Relaxed structures from a DFT study of Ru on Pt's site at the intrinsic stacking fault on (111) in Pt (Fm-3m)

They can include metastable forms and reference structures, such as a clean host or a free molecule. Learned potentials proposed many of the starting structures, and made any amorphous part.

A guest at one site (Pt131Ru, net moment 7.8 μB), relaxed in r2SCAN:
132
Lattice="8.3613 -4.8274 0 0 9.6548 0 0 0 25.1164" pbc="T T T"
Pt 5.575 -3.219 2.238
Pt 1.394 -0.803 2.245
Pt 4.178 -0.803 2.239
Pt 6.968 -0.805 2.238
Pt 0.001 1.609 2.245
Pt 2.786 1.609 2.245
Pt 5.573 1.609 2.238
Pt 1.394 4.02 2.239
Pt 4.18 4.022 2.238
Pt 6.97 4.024 2.239
Pt 0 6.437 2.238
Pt 2.787 6.437 2.238
Pt 6.969 -4.022 4.524
Pt 2.786 -1.608 4.524
Pt 5.572 -1.608 4.511
Pt 1.394 0.805 4.534
Pt 4.179 0.805 4.524
Pt 6.968 0.805 4.513
Pt 0 3.217 4.524
Pt 2.787 3.217 4.524
Pt 5.576 3.219 4.511
Pt 1.394 5.63 4.511
Pt 4.181 5.632 4.513
Pt 0.001 8.047 4.524
Pt 4.188 -2.415 6.788
Pt 6.975 -2.418 6.797
Pt 2.788 -0.001 6.811
Pt 5.579 -0.006 6.788
Pt 1.394 2.415 6.811
Pt 4.173 2.41 6.797
Pt 6.96 2.412 6.788
Pt 0.003 4.835 6.788
Pt 2.785 4.835 6.788
Pt 5.569 4.822 6.788
Pt 8.36 4.827 6.811
Pt 1.394 7.249 6.797
Pt 1.394 -0.787 9.097
Pt 4.195 -0.813 9.058
Pt 6.981 -0.808 9.057
Pt 0.015 1.6 9.097
Pt 2.772 1.6 9.097
Pt 5.565 1.6 9.057
Pt 8.358 1.622 9.057
Pt 1.394 4.039 9.058
Pt 4.168 4.019 9.057
Pt 6.954 4.015 9.058
Pt 2.791 6.45 9.057
Pt 5.584 6.427 9.057
Pt 6.968 0.805 11.347
Pt 4.181 5.632 11.347
Pt 6.99 -4.026 11.357
Pt 2.779 -1.588 11.357
Pt 5.578 -1.612 11.352
Ru 1.394 0.805 11.368
Pt 4.158 0.802 11.357
Pt 0.014 3.201 11.357
Pt 2.773 3.201 11.357
Pt 5.57 3.216 11.352
Pt 1.394 5.637 11.352
Pt 0.008 8.066 11.357
Pt 1.394 -0.798 13.654
Pt 4.188 -0.809 13.684
Pt 6.971 -0.804 13.679
Pt 0.006 1.606 13.654
Pt 2.781 1.606 13.654
Pt 5.573 1.606 13.679
Pt 8.359 1.611 13.679
Pt 1.394 4.031 13.684
Pt 4.178 4.024 13.679
Pt 6.961 4.019 13.684
Pt 2.789 6.439 13.679
Pt 5.575 6.434 13.679
Pt 6.97 -4.021 15.976
Pt 2.785 -1.608 15.976
Pt 5.573 -1.608 15.981
Pt 1.394 0.805 15.969
Pt 4.178 0.806 15.976
Pt 6.968 0.805 15.982
Pt 0 3.216 15.976
Pt 2.787 3.216 15.976
Pt 5.576 3.219 15.981
Pt 1.394 5.63 15.981
Pt 4.181 5.632 15.982
Pt 0.002 8.047 15.976
Pt 6.968 -2.414 18.245
Pt 0 0 18.244
Pt 2.787 0 18.244
Pt 1.394 2.414 18.244
Pt 4.18 2.413 18.245
Pt 1.394 7.242 18.245
Pt 4.181 -2.414 18.25
Pt 5.575 0 18.25
Pt 6.967 2.413 18.25
Pt 0 4.828 18.25
Pt 2.787 4.828 18.25
Pt 5.574 4.827 18.25
Pt 5.576 -3.219 20.523
Pt 1.394 -0.804 20.52
Pt 4.181 -0.805 20.522
Pt 6.969 -0.805 20.523
Pt 0.001 1.609 20.52
Pt 2.786 1.609 20.52
Pt 5.573 1.609 20.523
Pt 1.394 4.023 20.522
Pt 4.18 4.022 20.523
Pt 6.968 4.023 20.522
Pt 0 6.438 20.523
Pt 2.787 6.438 20.523
Pt 6.968 -4.023 22.8
Pt 2.787 -1.608 22.8
Pt 5.574 -1.609 22.8
Pt 1.394 0.805 22.803
Pt 4.18 0.804 22.8
Pt 6.968 0.805 22.8
Pt 0.001 3.218 22.8
Pt 2.787 3.218 22.8
Pt 5.574 3.218 22.8
Pt 1.394 5.632 22.8
Pt 4.181 5.632 22.8
Pt 0 8.046 22.8
Pt 4.181 -2.414 25.077
Pt 6.968 -2.414 25.078
Pt 0 0 25.081
Pt 2.787 0 25.081
Pt 5.574 0 25.077
Pt 1.394 2.414 25.081
Pt 4.18 2.414 25.078
Pt 6.968 2.414 25.077
Pt 0 4.827 25.077
Pt 2.787 4.827 25.077
Pt 5.574 4.827 25.077
Pt 1.394 7.241 25.078

A guest at one site (Pt131Ru, net moment 9.4 μB), relaxed in r2SCAN:
132
Lattice="8.3613 -4.8274 0 0 9.6548 0 0 0 25.1164" pbc="T T T"
Pt 5.574 -3.218 2.237
Pt 1.395 -0.804 2.244
Pt 4.179 -0.804 2.244
Pt 6.966 -0.803 2.233
Pt 0.001 1.61 2.244
Pt 5.573 1.61 2.244
Pt 1.393 4.021 2.244
Pt 4.181 4.021 2.244
Pt 6.97 4.024 2.233
Pt 0 6.437 2.237
Pt 2.787 6.434 2.233
Pt 2.787 1.609 2.253
Pt 2.787 -1.604 4.522
Pt 5.581 -1.611 4.515
Pt 1.392 0.804 4.534
Pt 4.182 0.804 4.534
Pt 6.973 0.8 4.515
Pt 0.005 3.216 4.522
Pt 2.787 3.22 4.534
Pt 5.57 3.216 4.522
Pt 8.355 3.216 4.515
Pt 1.395 5.639 4.515
Pt 4.179 5.639 4.515
Pt 6.963 5.627 4.515
Pt 4.184 -2.398 6.792
Pt 6.98 -2.424 6.792
Pt 2.787 0.019 6.822
Pt 5.589 -0.008 6.789
Pt 1.41 2.404 6.822
Pt 4.164 2.404 6.822
Pt 6.956 2.403 6.792
Pt 0.015 4.822 6.792
Pt 2.787 4.844 6.789
Pt 5.559 4.822 6.792
Pt 8.347 4.819 6.789
Pt 1.39 7.257 6.792
Pt 5.574 -3.218 9.049
Pt 0 6.437 9.049
Pt 1.403 -0.782 9.058
Pt 4.171 -0.782 9.058
Pt 6.973 -0.808 9.052
Pt 0.025 1.606 9.058
Ru 2.787 1.609 9.075
Pt 5.55 1.606 9.058
Pt 1.409 4.003 9.058
Pt 4.166 4.003 9.058
Pt 6.962 4.02 9.052
Pt 2.787 6.443 9.052
Pt 6.972 -4.017 11.345
Pt 5.566 -1.608 11.345
Pt 1.4 0.809 11.336
Pt 4.174 0.809 11.336
Pt 6.963 0.811 11.345
Pt 2.787 3.21 11.336
Pt 1.39 5.625 11.345
Pt 4.184 5.625 11.345
Pt 0.008 8.046 11.345
Pt 8.35 -1.603 11.357
Pt 5.585 3.225 11.357
Pt 2.787 8.033 11.357
Pt 5.574 -3.218 13.677
Pt 1.393 -0.805 13.681
Pt 4.181 -0.805 13.681
Pt 6.968 -0.804 13.681
Pt 0 1.609 13.681
Pt 2.787 1.609 13.678
Pt 5.574 1.609 13.681
Pt 1.394 4.023 13.681
Pt 4.18 4.023 13.681
Pt 6.968 4.023 13.681
Pt 0 6.437 13.677
Pt 2.787 6.436 13.681
Pt 6.968 -4.023 15.981
Pt 2.787 -1.609 15.982
Pt 5.574 -1.609 15.981
Pt 1.394 0.805 15.98
Pt 4.18 0.805 15.98
Pt 6.968 0.804 15.981
Pt 0 3.218 15.982
Pt 2.787 3.218 15.98
Pt 5.574 3.218 15.982
Pt 1.394 5.632 15.981
Pt 4.18 5.632 15.981
Pt 0 8.046 15.981
Pt 4.181 -2.414 18.249
Pt 6.968 -2.414 18.249
Pt 0 0 18.25
Pt 2.787 0.001 18.249
Pt 5.574 0 18.25
Pt 1.394 2.413 18.249
Pt 4.18 2.413 18.249
Pt 6.968 2.414 18.249
Pt 0 4.827 18.249
Pt 2.787 4.828 18.25
Pt 5.574 4.827 18.249
Pt 1.393 7.241 18.249
Pt 5.574 -3.218 20.521
Pt 1.393 -0.804 20.523
Pt 4.181 -0.804 20.523
Pt 6.968 -0.805 20.522
Pt 0 1.609 20.523
Pt 2.787 1.609 20.526
Pt 5.574 1.609 20.523
Pt 1.394 4.023 20.523
Pt 4.18 4.023 20.523
Pt 6.967 4.023 20.522
Pt 0 6.437 20.521
Pt 2.787 6.437 20.522
Pt 6.968 -4.023 22.8
Pt 2.787 -1.609 22.801
Pt 5.574 -1.609 22.8
Pt 1.393 0.805 22.804
Pt 4.181 0.805 22.804
Pt 6.968 0.804 22.8
Pt 0 3.218 22.801
Pt 2.787 3.218 22.804
Pt 5.574 3.218 22.801
Pt 1.394 5.632 22.8
Pt 4.181 5.632 22.8
Pt 0 8.046 22.8
Pt 4.181 -2.413 25.077
Pt 6.968 -2.414 25.077
Pt 0.002 0.001 25.079
Pt 2.787 0.001 25.083
Pt 5.573 0.001 25.079
Pt 1.394 2.413 25.083
Pt 4.18 2.413 25.083
Pt 6.967 2.413 25.077
Pt 0.001 4.827 25.077
Pt 2.787 4.826 25.079
Pt 5.573 4.827 25.077
Pt 1.393 7.242 25.077

A guest at one site (Pt131Ru, net moment 8.7 μB), relaxed in r2SCAN:
132
Lattice="8.3613 -4.8274 0 0 9.6548 0 0 0 25.1164" pbc="T T T"
Pt 5.578 -3.22 2.245
Pt 4.185 -0.809 2.239
Pt 6.969 -0.799 2.239
Pt 2.783 1.607 2.245
Pt 5.569 1.607 2.239
Pt 1.392 4.029 2.239
Pt 4.176 4.019 2.239
Pt 0 6.441 2.245
Pt 2.793 6.435 2.239
Pt 1.395 -0.805 2.254
Pt 0 1.611 2.254
Pt 6.966 4.022 2.254
Pt 6.983 -4.032 4.544
Pt 2.8 -1.617 4.516
Pt 5.586 -1.613 4.521
Pt 1.378 0.796 4.544
Pt 4.172 0.796 4.521
Pt 6.965 0.817 4.521
Pt 0 3.233 4.516
Pt 2.775 3.215 4.521
Pt 5.561 3.211 4.516
Pt 1.396 5.644 4.521
Pt 4.19 5.623 4.521
Pt 0 8.063 4.544
Pt 4.181 -2.414 6.789
Pt 6.981 -2.435 6.789
Ru 0 0 6.794
Pt 2.762 0 6.789
Pt 5.574 0 6.789
Pt 1.381 2.392 6.789
Pt 4.18 2.413 6.789
Pt 6.98 2.436 6.789
Pt 0 4.828 6.789
Pt 2.787 4.827 6.789
Pt 5.599 4.827 6.789
Pt 1.381 7.263 6.789
Pt 1.379 -0.796 9.03
Pt 0 1.593 9.03
Pt 6.982 4.031 9.03
Pt 5.562 -3.211 9.056
Pt 4.172 -0.797 9.05
Pt 6.965 -0.816 9.05
Pt 2.8 1.616 9.056
Pt 5.585 1.612 9.05
Pt 1.396 4.011 9.05
Pt 4.189 4.031 9.05
Pt 0 6.422 9.056
Pt 2.776 6.44 9.05
Pt 6.967 -4.023 11.34
Pt 2.792 -1.612 11.348
Pt 1.394 0.805 11.34
Pt 0 3.224 11.348
Pt 5.57 3.216 11.348
Pt 0 8.045 11.34
Pt 5.575 -1.608 11.355
Pt 4.181 0.803 11.355
Pt 6.966 0.805 11.355
Pt 2.786 3.219 11.355
Pt 1.395 5.633 11.355
Pt 4.181 5.631 11.355
Pt 5.576 -3.22 13.681
Pt 1.394 -0.805 13.676
Pt 4.182 -0.805 13.686
Pt 6.968 -0.803 13.686
Pt 0 1.609 13.676
Pt 2.785 1.608 13.681
Pt 5.573 1.609 13.686
Pt 1.393 4.024 13.686
Pt 4.18 4.022 13.686
Pt 6.968 4.023 13.676
Pt 0 6.439 13.681
Pt 2.788 6.436 13.686
Pt 6.968 -4.023 15.98
Pt 2.785 -1.608 15.982
Pt 5.573 -1.61 15.984
Pt 1.393 0.804 15.98
Pt 4.181 0.806 15.984
Pt 6.969 0.804 15.984
Pt 0 3.216 15.982
Pt 2.788 3.218 15.984
Pt 5.576 3.219 15.982
Pt 1.393 5.631 15.984
Pt 4.181 5.633 15.984
Pt 0 8.046 15.98
Pt 4.18 -2.413 18.251
Pt 6.968 -2.414 18.25
Pt 0 0 18.251
Pt 2.786 0 18.25
Pt 5.574 0 18.251
Pt 1.393 2.413 18.25
Pt 4.181 2.414 18.251
Pt 6.968 2.414 18.25
Pt 0 4.827 18.251
Pt 2.787 4.827 18.251
Pt 5.575 4.828 18.25
Pt 1.393 7.242 18.25
Pt 5.574 -3.218 20.524
Pt 1.393 -0.805 20.526
Pt 4.18 -0.804 20.523
Pt 6.968 -0.805 20.523
Pt 0 1.609 20.526
Pt 2.787 1.609 20.524
Pt 5.574 1.609 20.523
Pt 1.394 4.023 20.523
Pt 4.181 4.023 20.523
Pt 6.968 4.023 20.526
Pt 0 6.437 20.524
Pt 2.787 6.437 20.523
Pt 6.968 -4.023 22.806
Pt 2.785 -1.608 22.802
Pt 5.575 -1.609 22.801
Pt 1.393 0.804 22.806
Pt 4.18 0.804 22.801
Pt 6.968 0.805 22.801
Pt 0 3.216 22.802
Pt 2.787 3.218 22.801
Pt 5.576 3.219 22.802
Pt 1.394 5.632 22.801
Pt 4.181 5.632 22.801
Pt 0 8.046 22.806
Pt 4.179 -2.413 25.074
Pt 6.967 -2.415 25.083
Pt 0 0 25.09
Pt 2.786 0.001 25.083
Pt 5.574 0 25.077
Pt 1.394 2.412 25.083
Pt 4.182 2.415 25.074
Pt 6.969 2.414 25.083
Pt 0 4.825 25.074
Pt 2.787 4.827 25.077
Pt 5.575 4.828 25.083
Pt 1.392 7.242 25.083

A guest at one site (Pt131Ru, net moment 8.8 μB), relaxed in r2SCAN:
132
Lattice="8.3613 -4.8274 0 0 9.6548 0 0 0 25.1164" pbc="T T T"
Pt 5.574 -3.218 2.238
Pt 1.406 -0.784 2.238
Pt 4.168 -0.784 2.238
Pt 6.968 -0.805 2.238
Pt 0.024 1.609 2.238
Ru 2.787 1.609 2.239
Pt 5.55 1.609 2.238
Pt 1.406 4.002 2.238
Pt 4.169 4.002 2.238
Pt 6.968 4.023 2.238
Pt 0 6.437 2.238
Pt 2.787 6.436 2.238
Pt 6.977 -4.014 4.511
Pt 5.562 -1.606 4.511
Pt 8.348 -1.601 4.517
Pt 1.408 0.813 4.487
Pt 4.166 0.813 4.487
Pt 6.958 0.814 4.511
Pt 2.787 3.201 4.487
Pt 5.588 3.226 4.517
Pt 1.39 5.619 4.511
Pt 4.184 5.619 4.511
Pt 0.012 8.049 4.511
Pt 2.787 8.03 4.517
Pt 6.963 -2.409 6.789
Pt 0.005 0.003 6.781
Pt 2.787 -0.002 6.773
Pt 5.569 0.003 6.781
Pt 8.355 0.002 6.789
Pt 1.392 2.415 6.773
Pt 4.182 2.415 6.773
Pt 6.973 2.418 6.789
Pt 2.787 4.821 6.781
Pt 5.581 4.829 6.789
Pt 1.395 7.234 6.789
Pt 4.179 7.234 6.789
Pt 2.787 1.609 9.044
Pt 5.574 -3.218 9.056
Pt 1.394 -0.803 9.05
Pt 4.181 -0.803 9.05
Pt 6.969 -0.805 9.059
Pt 0.001 1.609 9.05
Pt 5.573 1.609 9.05
Pt 1.395 4.022 9.05
Pt 4.18 4.022 9.05
Pt 6.967 4.022 9.059
Pt 0 6.437 9.056
Pt 2.787 6.438 9.059
Pt 2.787 -1.606 11.354
Pt 5.576 -1.609 11.355
Pt 1.393 0.804 11.351
Pt 4.181 0.804 11.351
Pt 6.969 0.803 11.355
Pt 0.003 3.216 11.354
Pt 2.787 3.219 11.351
Pt 5.571 3.216 11.354
Pt 8.359 3.218 11.355
Pt 1.394 5.634 11.355
Pt 4.18 5.634 11.355
Pt 6.967 5.63 11.355
Pt 5.574 -3.218 13.685
Pt 1.394 -0.805 13.685
Pt 4.18 -0.805 13.685
Pt 6.966 -0.804 13.685
Pt 0 1.61 13.685
Pt 2.787 1.609 13.685
Pt 5.574 1.61 13.685
Pt 1.393 4.022 13.685
Pt 4.181 4.022 13.685
Pt 6.969 4.024 13.685
Pt 0 6.437 13.685
Pt 2.787 6.435 13.685
Pt 6.968 -4.022 15.984
Pt 2.787 -1.609 15.985
Pt 5.574 -1.609 15.984
Pt 1.394 0.805 15.987
Pt 4.18 0.805 15.987
Pt 6.967 0.805 15.984
Pt 0 3.218 15.985
Pt 2.787 3.218 15.987
Pt 5.574 3.218 15.985
Pt 1.393 5.631 15.984
Pt 4.181 5.631 15.984
Pt 0.001 8.046 15.984
Pt 4.181 -2.413 18.251
Pt 6.968 -2.414 18.251
Pt 0.002 0.001 18.252
Pt 2.787 0.001 18.256
Pt 5.573 0.001 18.252
Pt 1.394 2.413 18.256
Pt 4.18 2.413 18.256
Pt 6.967 2.413 18.251
Pt 0.001 4.827 18.251
Pt 2.787 4.826 18.252
Pt 5.574 4.827 18.251
Pt 1.393 7.242 18.251
Pt 5.574 -3.218 20.523
Pt 1.395 -0.804 20.529
Pt 4.179 -0.804 20.529
Pt 6.966 -0.803 20.52
Pt 0.001 1.61 20.529
Pt 2.787 1.609 20.536
Pt 5.573 1.61 20.529
Pt 1.393 4.021 20.529
Pt 4.181 4.021 20.529
Pt 6.97 4.024 20.52
Pt 0 6.437 20.523
Pt 2.787 6.434 20.52
Pt 2.787 -1.605 22.808
Pt 5.58 -1.611 22.801
Pt 1.392 0.804 22.817
Pt 4.182 0.804 22.817
Pt 6.972 0.8 22.801
Pt 0.004 3.216 22.808
Pt 2.787 3.22 22.817
Pt 5.57 3.216 22.808
Pt 8.356 3.216 22.801
Pt 1.395 5.638 22.801
Pt 4.179 5.638 22.801
Pt 6.963 5.628 22.801
Pt 4.184 -2.401 25.083
Pt 6.977 -2.423 25.083
Pt 2.787 0.017 25.106
Pt 5.588 -0.008 25.077
Pt 1.408 2.405 25.106
Pt 4.166 2.405 25.106
Pt 6.959 2.405 25.083
Pt 0.012 4.824 25.083
Pt 2.787 4.843 25.077
Pt 5.562 4.824 25.083
Pt 8.348 4.82 25.077
Pt 1.39 7.254 25.083

A guest at one site (Pt131Ru, net moment 8.5 μB), relaxed in r2SCAN:
132
Lattice="8.3613 -4.8274 0 0 9.6548 0 0 0 25.1164" pbc="T T T"
Pt 5.561 -3.211 2.239
Pt 1.379 -0.796 2.211
Pt 4.172 -0.796 2.234
Pt 6.965 -0.817 2.234
Pt 0 1.592 2.211
Pt 2.8 1.617 2.239
Pt 5.586 1.613 2.234
Pt 1.397 4.011 2.234
Pt 4.19 4.031 2.234
Pt 6.982 4.031 2.211
Pt 0 6.421 2.239
Pt 2.775 6.44 2.234
Pt 6.966 -4.022 4.501
Pt 2.783 -1.607 4.509
Pt 5.568 -1.607 4.516
Pt 1.395 0.805 4.501
Pt 4.185 0.809 4.516
Pt 6.969 0.799 4.516
Pt 0 3.213 4.509
Pt 2.793 3.22 4.516
Pt 5.578 3.221 4.509
Pt 1.392 5.626 4.516
Pt 4.176 5.636 4.516
Pt 0 8.044 4.501
Pt 4.182 -2.415 6.792
Pt 6.969 -2.414 6.783
Pt 0 0 6.776
Pt 2.786 -0.001 6.783
Pt 5.574 0 6.789
Pt 1.392 2.413 6.783
Pt 4.179 2.413 6.792
Pt 6.968 2.415 6.783
Pt 0 4.829 6.792
Pt 2.787 4.827 6.789
Pt 5.575 4.827 6.783
Pt 1.394 7.242 6.783
Pt 5.576 -3.219 9.055
Pt 1.393 -0.804 9.051
Pt 4.18 -0.804 9.055
Pt 6.968 -0.805 9.055
Pt 0 1.608 9.051
Pt 2.785 1.608 9.055
Pt 5.575 1.609 9.055
Pt 1.394 4.022 9.055
Pt 4.181 4.023 9.055
Pt 6.968 4.023 9.051
Pt 0 6.439 9.055
Pt 2.787 6.437 9.055
Pt 6.968 -4.023 11.353
Pt 2.788 -1.61 11.355
Pt 5.575 -1.609 11.355
Pt 1.393 0.804 11.353
Pt 4.18 0.804 11.355
Pt 6.967 0.805 11.355
Pt 0 3.219 11.355
Pt 2.786 3.218 11.355
Pt 5.574 3.218 11.355
Pt 1.394 5.633 11.355
Pt 4.181 5.631 11.355
Pt 0 8.046 11.353
Pt 5.574 -3.218 13.685
Pt 1.393 -0.804 13.687
Pt 4.18 -0.804 13.685
Pt 6.967 -0.805 13.685
Pt 0 1.609 13.687
Pt 2.788 1.61 13.685
Pt 5.575 1.609 13.685
Pt 1.394 4.022 13.685
Pt 4.181 4.023 13.685
Pt 6.968 4.023 13.687
Pt 0 6.436 13.685
Pt 2.786 6.437 13.685
Pt 6.968 -4.023 15.989
Pt 2.785 -1.608 15.985
Pt 5.575 -1.609 15.985
Pt 1.393 0.804 15.989
Pt 4.18 0.804 15.985
Pt 6.968 0.805 15.985
Pt 0 3.216 15.985
Pt 2.787 3.218 15.985
Pt 5.576 3.219 15.985
Pt 1.394 5.633 15.985
Pt 4.181 5.632 15.985
Pt 0 8.046 15.989
Pt 4.179 -2.413 18.248
Pt 4.182 2.415 18.248
Pt 0 4.826 18.248
Pt 6.968 -2.415 18.257
Pt 0 0 18.263
Pt 2.786 0.001 18.257
Pt 5.574 0 18.251
Pt 1.394 2.413 18.257
Pt 6.969 2.414 18.257
Pt 2.787 4.827 18.251
Pt 5.575 4.828 18.257
Pt 1.392 7.242 18.257
Pt 5.578 -3.221 20.531
Pt 1.395 -0.805 20.539
Pt 4.185 -0.809 20.524
Pt 6.969 -0.799 20.524
Pt 0 1.611 20.539
Pt 2.783 1.607 20.531
Pt 5.568 1.607 20.524
Pt 1.392 4.029 20.524
Pt 4.176 4.019 20.524
Pt 6.966 4.022 20.539
Pt 0 6.441 20.531
Pt 2.793 6.435 20.524
Pt 6.982 -4.031 22.829
Pt 2.8 -1.617 22.801
Pt 5.586 -1.613 22.806
Pt 1.379 0.796 22.829
Pt 4.172 0.796 22.806
Pt 6.965 0.817 22.806
Pt 0 3.233 22.801
Pt 2.775 3.215 22.806
Pt 5.561 3.211 22.801
Pt 1.397 5.644 22.806
Pt 4.19 5.623 22.806
Pt 0 8.063 22.829
Pt 4.181 -2.414 25.078
Pt 6.98 -2.435 25.078
Ru 0 0 25.078
Pt 2.763 0 25.078
Pt 5.574 0 25.078
Pt 1.381 2.393 25.078
Pt 4.181 2.414 25.078
Pt 6.98 2.435 25.078
Pt 0 4.827 25.078
Pt 2.787 4.827 25.078
Pt 5.599 4.827 25.078
Pt 1.381 7.262 25.078
